Relaxed structures: R-3m AgInO2(01-12) on P42/mnm GeO2(100)

3 cells of AgInO2(01-12) on 5 of GeO2(100), with [20-2-1] along [012]; the film is strained by −0.2% and −2.0% in the plane and +1.2% along its normal. The learned potential PET-MAD placed the film on the substrate, for up to three pairs of terminations. DFT then relaxed up to 6 Å on each side of the interface, with the rest of the substrate held and the rest of the film rigid, and the same atoms of each slab alone.

The strained slab of R-3m AgInO2(01-12) alone (27 Ag, 27 In and 54 O atoms), relaxed in r2SCAN+rVV10:
108
Lattice="-5.7505 4.3996 0 -2.8753 -8.7991 0 0 0 38.4" pbc="T T F"
O -6.348 -2.885 7.606
O -3.473 -1.418 7.606
O -0.598 0.048 7.606
Ag -4.318 -6.995 8.343
In -7.279 -4.616 8.272
In -4.403 -3.15 8.272
In -1.528 -1.683 8.272
Ag -7.193 -1.129 8.343
Ag -4.318 0.338 8.343
O -5.204 -5.142 8.775
O -2.329 -3.675 8.775
O -5.204 2.191 8.775
O -7.439 -4.309 10.393
O -4.564 -2.842 10.393
O -1.689 -1.375 10.393
In -5.408 -4.739 10.949
In -2.533 -3.273 10.949
In -5.409 2.593 10.949
Ag -2.536 -6.934 11.026
Ag -5.411 -1.068 11.026
Ag -2.536 0.398 11.026
O -3.392 -5.143 11.587
O -6.267 0.724 11.587
O -3.392 2.19 11.587
O -5.656 -4.245 13.077
O -2.78 -2.778 13.077
O -5.656 3.088 13.077
In -3.638 -4.674 13.699
Ag -6.514 -2.474 13.698
Ag -3.639 -1.008 13.698
Ag -0.763 0.459 13.698
In -6.513 1.192 13.699
In -3.638 2.659 13.699
O -4.495 -6.569 14.321
O -7.371 -0.703 14.321
O -4.495 0.763 14.321
O -6.737 -5.705 15.828
O -3.862 -4.238 15.828
O -0.987 -2.772 15.828
In -4.72 -6.134 16.45
In -1.844 -4.667 16.45
Ag -7.595 -3.934 16.449
Ag -4.72 -2.467 16.449
Ag -1.845 -1.001 16.449
In -4.72 1.199 16.45
O -2.702 -6.562 17.071
O -5.577 -0.696 17.071
O -2.702 0.77 17.071
O -4.944 -5.698 18.578
O -2.068 -4.231 18.578
O -4.944 1.635 18.578
In -2.926 -6.127 19.2
Ag -5.802 -3.927 19.199
Ag -2.926 -2.46 19.199
In -5.801 -0.261 19.2
In -2.926 1.206 19.2
Ag -5.802 3.406 19.199
O -3.783 -8.022 19.822
O -6.659 -2.156 19.822
O -3.783 -0.69 19.822
O -3.15 -5.691 21.328
O -6.025 0.175 21.328
O -3.15 1.642 21.328
Ag -6.883 -5.387 21.949
Ag -4.008 -3.92 21.949
Ag -1.133 -2.454 21.949
In -4.008 -7.586 21.95
In -6.883 -1.72 21.95
In -4.008 -0.254 21.95
O -7.74 -3.616 22.572
O -4.865 -2.149 22.572
O -1.99 -0.683 22.572
O -4.231 -7.151 24.079
O -7.107 -1.285 24.079
O -4.231 0.182 24.079
Ag -5.09 -5.38 24.7
Ag -2.214 -3.913 24.7
In -7.964 -3.18 24.701
In -5.089 -1.713 24.701
In -2.214 -0.247 24.701
Ag -5.09 1.953 24.7
O -5.947 -3.609 25.322
O -3.071 -2.142 25.322
O -5.947 3.724 25.322
O -2.463 -7.106 26.803
O -5.338 -1.24 26.803
O -2.463 0.227 26.803
Ag -3.317 -5.311 27.365
Ag -6.192 0.555 27.365
Ag -3.317 2.022 27.365
In -6.201 -3.103 27.453
In -3.325 -1.637 27.453
In -0.45 -0.17 27.453
O -7.045 -5.002 27.996
O -4.169 -3.535 27.996
O -1.294 -2.069 27.996
O -6.403 -2.707 29.621
O -3.527 -1.24 29.621
O -0.652 0.227 29.621
Ag -4.412 -6.718 30.069
In -7.203 -4.701 30.124
In -4.328 -3.235 30.124
In -1.453 -1.768 30.124
Ag -7.287 -0.852 30.069
Ag -4.412 0.614 30.069
O -5.262 -4.96 30.804
O -2.387 -3.494 30.804
O -5.262 2.372 30.804
